Relaxed structures: R-3 MgPdF6(0001) on P63/mmc MoSe2(0001)

4 cells of MgPdF6(0001) on 9 of MoSe2(0001), with [2-1-10] along [11-20]; the film is strained by +2.2% and +2.2% in the plane and −2.5% along its normal. The learned potential PET-MAD placed the film on the substrate, for up to three pairs of terminations. DFT then relaxed up to 6 Å on each side of the interface, with the rest of the substrate held and the rest of the film rigid, and the same atoms of each slab alone.

The interface (96 F, 16 Mg, 36 Mo, 16 Pd and 72 Se atoms), relaxed in r2SCAN+rVV10:
236
Lattice="9.9299 0 0 -4.9649 8.5995 0 0 0 56" pbc="T T F"
Se 1.66 0.955 7.336
Se 4.97 0.955 7.336
Se 8.28 0.955 7.336
Se 0.005 3.822 7.336
Se 3.315 3.822 7.336
Se 6.625 3.822 7.336
Se -1.65 6.688 7.336
Se 1.66 6.688 7.336
Se 4.97 6.688 7.336
Mo 0.003 1.91 8.99
Mo 3.313 1.91 8.99
Mo 6.623 1.91 8.99
Mo -1.652 4.777 8.99
Mo 1.658 4.777 8.99
Mo 4.968 4.777 8.99
Mo -3.307 7.643 8.99
Mo 0.003 7.643 8.99
Mo 3.313 7.643 8.99
Se 1.657 0.954 10.639
Se 4.967 0.954 10.639
Se 8.277 0.954 10.639
Se 0.002 3.82 10.639
Se 3.312 3.82 10.639
Se 6.622 3.82 10.639
Se -1.653 6.687 10.639
Se 1.657 6.687 10.639
Se 4.967 6.687 10.639
Se 0 1.911 13.924
Se 3.31 1.911 13.924
Se 6.62 1.911 13.924
Se -1.655 4.777 13.924
Se 1.655 4.777 13.924
Se 4.965 4.777 13.924
Se -3.31 7.644 13.924
Se 0 7.644 13.924
Se 3.31 7.644 13.924
Mo 1.655 0.956 15.583
Mo 4.965 0.956 15.583
Mo 8.275 0.956 15.583
Mo 0 3.822 15.583
Mo 3.31 3.822 15.583
Mo 6.62 3.822 15.583
Mo -1.655 6.689 15.583
Mo 1.655 6.689 15.583
Mo 4.965 6.689 15.583
Se 0 1.911 17.243
Se 3.31 1.911 17.243
Se 6.62 1.911 17.243
Se -1.655 4.777 17.243
Se 1.655 4.777 17.243
Se 4.965 4.777 17.243
Se -3.31 7.644 17.243
Se 0 7.644 17.243
Se 3.31 7.644 17.243
Se 1.655 0.956 20.487
Se 4.965 0.956 20.487
Se 8.275 0.956 20.487
Se 0 3.822 20.487
Se 3.31 3.822 20.487
Se 6.62 3.822 20.487
Se -1.655 6.689 20.487
Se 1.655 6.689 20.487
Se 4.965 6.689 20.487
Mo 0 1.911 22.146
Mo 3.31 1.911 22.146
Mo 6.62 1.911 22.146
Mo -1.655 4.777 22.146
Mo 1.655 4.777 22.146
Mo 4.965 4.777 22.146
Mo -3.31 7.644 22.146
Mo 0 7.644 22.146
Mo 3.31 7.644 22.146
Se 1.655 0.956 23.806
Se 4.965 0.956 23.806
Se 8.275 0.956 23.806
Se 0 3.822 23.806
Se 3.31 3.822 23.806
Se 6.62 3.822 23.806
Se -1.655 6.689 23.806
Se 1.655 6.689 23.806
Se 4.965 6.689 23.806
Se -0.021 1.905 26.995
Se 3.297 1.9 26.988
Se 6.601 1.908 27
Se -1.675 4.767 27.004
Se 1.631 4.773 26.999
Se 4.953 4.769 27
Se -3.326 7.63 26.995
Se -0.016 7.635 27.001
Se 3.293 7.633 27.002
Mo 1.643 0.943 28.634
Mo 4.95 0.948 28.646
Mo 8.253 0.948 28.643
Mo 3.292 3.811 28.634
Mo -1.671 6.677 28.648
Mo 4.953 6.677 28.65
Mo -0.02 3.814 28.65
Mo 6.604 3.812 28.657
Mo 1.638 6.681 28.652
Se -0.017 1.891 30.285
Se 3.292 1.905 30.292
Se 6.599 1.902 30.315
Se -1.673 4.772 30.319
Se 1.644 4.763 30.3
Se 4.937 4.759 30.303
Se -3.318 7.639 30.302
Se -0.025 7.639 30.304
Se 3.298 7.642 30.3
F 5.238 2.221 33.031
F 7.788 3.555 33.05
F 5.589 5.187 33.029
F 3.018 0.811 33.105
F 7.931 0.785 33.062
F 0.237 2.373 33.146
F 2.83 3.474 33.085
F 0.414 5.132 33.149
F -2.119 6.567 33.126
F 2.679 6.654 33.123
F 5.361 7.808 33.116
F 0.33 7.909 33.171
Mg 3.717 7.957 34.138
Pd 3.763 2.164 34.159
Pd 8.539 2.29 34.189
Mg 1.221 3.674 34.171
Pd -3.642 6.485 34.177
Pd 1.096 6.604 34.239
F 4.54 6.483 35.227
F 9.455 0.821 35.28
F 4.577 0.872 35.318
F 2.048 2.202 35.261
F 6.982 2.208 35.32
F 4.411 3.637 35.289
F -0.44 3.73 35.314
F 2.021 5.122 35.287
F -2.848 5.155 35.302
F 2.065 8.029 35.31
F -0.43 6.537 35.408
F -3.026 7.925 35.362
Mg 3.738 5.058 36.448
Mg 1.239 0.769 36.457
Mg 6.156 0.848 36.476
Mg -1.291 5.134 36.487
F 0.503 2.273 37.539
F 2.997 6.57 37.531
F 2.863 0.71 37.576
F 7.82 0.7 37.562
F 5.423 2.291 37.587
F 2.777 3.73 37.554
F 7.754 3.73 37.57
F 0.376 5 37.565
F 5.353 5.007 37.565
F -2.022 6.58 37.6
F 0.311 8.046 37.576
F 5.256 8.028 37.556
Pd 1.215 3.672 38.669
Pd 6.18 3.672 38.669
Pd -1.268 7.972 38.669
Pd 3.697 7.972 38.669
F 4.44 0.765 39.76
F 9.405 0.765 39.76
F 2.048 2.332 39.763
F 7.013 2.332 39.763
F -0.362 3.619 39.761
F 4.603 3.619 39.761
F 1.958 5.065 39.76
F 6.923 5.065 39.76
F -0.435 6.632 39.763
F 4.53 6.632 39.763
F -2.845 7.918 39.761
F 2.12 7.918 39.761
Mg -1.268 2.238 40.865
Mg 3.696 2.238 40.865
Mg -3.751 6.538 40.865
Mg 1.214 6.538 40.865
F 2.792 0.86 41.97
F 7.757 0.86 41.97
F 0.38 2.145 41.969
F 5.345 2.145 41.969
F -2.008 3.713 41.967
F 2.957 3.713 41.967
F 0.31 5.16 41.97
F 5.275 5.16 41.97
F -2.102 6.445 41.969
F 2.862 6.445 41.969
F -4.491 8.013 41.967
F 0.474 8.013 41.967
Pd 1.215 0.805 43.062
Pd 6.18 0.805 43.062
Pd -1.268 5.105 43.062
Pd 3.697 5.105 43.062
F -0.362 0.752 44.153
F 4.603 0.752 44.153
F 1.958 2.199 44.152
F 6.923 2.199 44.152
F -0.435 3.765 44.156
F 4.53 3.765 44.156
F -2.845 5.052 44.153
F 2.12 5.052 44.153
F -0.525 6.498 44.152
F 4.44 6.498 44.152
F -2.917 8.065 44.156
F 2.048 8.065 44.156
Mg 6.199 3.652 45.218
Mg -1.249 7.952 45.218
Mg 1.188 3.699 45.253
Mg 3.67 7.999 45.253
F 5.302 2.281 46.348
F -2.146 6.581 46.348
F 7.968 0.845 46.38
F 7.779 3.621 46.366
F 0.521 5.145 46.38
F 0.332 7.92 46.366
F 2.881 0.783 46.476
F 0.425 2.275 46.499
F 2.901 3.662 46.492
F 5.364 5.082 46.476
F 2.908 6.575 46.499
F -4.546 7.962 46.492
Pd 3.809 2.169 47.539
Pd 8.573 2.323 47.54
Pd -3.639 6.468 47.539
Pd 1.126 6.622 47.54
Mg 1.168 0.821 47.661
Mg 3.65 5.12 47.661
F 7.041 2.254 48.55
F -0.407 6.554 48.55
F 4.598 0.872 48.576
F -0.465 1.019 48.64
F 4.467 3.594 48.596
F -0.635 3.661 48.603
F -2.849 5.172 48.576
F 2.018 5.319 48.64
F -2.98 7.894 48.596
F 1.847 7.961 48.603
F 2.254 2.082 48.652
F 4.736 6.382 48.652

The strained slab of R-3 MgPdF6(0001) alone (96 F, 16 Mg and 16 Pd atoms), relaxed in r2SCAN+rVV10:
128
Lattice="9.9299 0 0 -4.9649 8.5995 0 0 0 28.8" pbc="T T F"
F 0.145 2.396 6.606
F 2.92 3.46 6.632
F 2.628 6.696 6.606
F 5.403 7.76 6.632
F 3.077 0.818 6.673
F 7.86 0.89 6.697
F 7.736 3.609 6.733
F 5.561 5.116 6.672
F 0.412 5.189 6.697
F 0.29 7.909 6.733
F 5.342 2.191 6.759
F -2.106 6.49 6.758
Mg 1.262 3.65 7.571
Mg 3.744 7.95 7.571
Pd 3.79 2.152 7.743
Pd 8.544 2.306 7.745
Pd -3.658 6.451 7.742
Pd 1.097 6.606 7.745
F 9.462 0.808 8.768
F 1.997 2.206 8.755
F -0.456 3.689 8.796
F 2.014 5.108 8.768
F 4.48 6.506 8.756
F 2.027 7.989 8.796
F 4.556 0.848 8.929
F 4.416 3.614 8.915
F -2.892 5.147 8.928
F -3.031 7.913 8.914
F 7.067 2.203 8.955
F -0.38 6.503 8.955
Mg 1.248 0.769 9.966
Mg 6.146 0.827 10.02
Mg -1.301 5.126 10.02
Mg 3.73 5.069 9.966
F 2.85 0.705 11.13
F 7.82 0.678 11.095
F 0.504 2.274 11.084
F 5.432 2.275 11.142
F 2.763 3.739 11.096
F 7.76 3.729 11.133
F 0.373 4.978 11.095
F 5.333 5.005 11.131
F -2.016 6.575 11.142
F 2.986 6.574 11.084
F 0.313 8.029 11.133
F 5.246 8.038 11.096
Pd 1.211 3.667 12.211
Pd 6.176 3.667 12.211
Pd -1.272 7.967 12.211
Pd 3.693 7.967 12.211
F 4.436 0.76 13.302
F 9.401 0.76 13.302
F 2.044 2.327 13.305
F 7.009 2.327 13.305
F -0.366 3.614 13.303
F 4.599 3.614 13.303
F 1.954 5.06 13.302
F 6.919 5.06 13.302
F -0.439 6.627 13.305
F 4.526 6.627 13.305
F -2.849 7.913 13.303
F 2.116 7.913 13.303
Mg -1.272 2.233 14.408
Mg 3.693 2.233 14.408
Mg -3.755 6.533 14.408
Mg 1.21 6.533 14.408
F 2.789 0.855 15.512
F 7.754 0.855 15.512
F 0.376 2.14 15.511
F 5.341 2.14 15.511
F -2.012 3.708 15.509
F 2.953 3.708 15.509
F 0.306 5.154 15.512
F 5.271 5.154 15.512
F -2.106 6.44 15.511
F 2.859 6.44 15.511
F -4.495 8.008 15.509
F 0.47 8.008 15.509
Pd 1.211 0.8 16.604
Pd 6.176 0.8 16.604
Pd -1.272 5.1 16.604
Pd 3.693 5.1 16.604
F -0.366 0.747 17.695
F 4.599 0.747 17.695
F 1.954 2.194 17.695
F 6.919 2.194 17.695
F -0.439 3.76 17.698
F 4.526 3.76 17.698
F -2.849 5.047 17.695
F 2.116 5.047 17.695
F -0.529 6.493 17.695
F 4.436 6.493 17.695
F -2.921 8.06 17.698
F 2.044 8.06 17.698
Mg 6.195 3.647 18.76
Mg 1.184 3.694 18.795
Mg -1.253 7.947 18.76
Mg 3.666 7.994 18.795
F 7.964 0.84 19.923
F 5.298 2.276 19.89
F 7.775 3.616 19.909
F 0.517 5.14 19.923
F -2.15 6.576 19.89
F 0.328 7.915 19.909
F 2.877 0.778 20.018
F 0.421 2.27 20.041
F 2.897 3.657 20.034
F 5.36 5.077 20.018
F 2.904 6.57 20.041
F -4.55 7.957 20.034
Pd 3.805 2.164 21.081
Pd 8.569 2.318 21.082
Pd -3.643 6.463 21.081
Pd 1.122 6.617 21.082
Mg 1.164 0.816 21.204
Mg 3.646 5.115 21.204
F 4.594 0.867 22.119
F 7.037 2.249 22.092
F 4.463 3.589 22.138
F -0.639 3.656 22.146
F -2.853 5.167 22.119
F -0.411 6.549 22.092
F -2.984 7.889 22.138
F 1.843 7.956 22.146
F -0.469 1.014 22.182
F 2.25 2.077 22.194
F 2.014 5.314 22.182
F 4.732 6.377 22.194
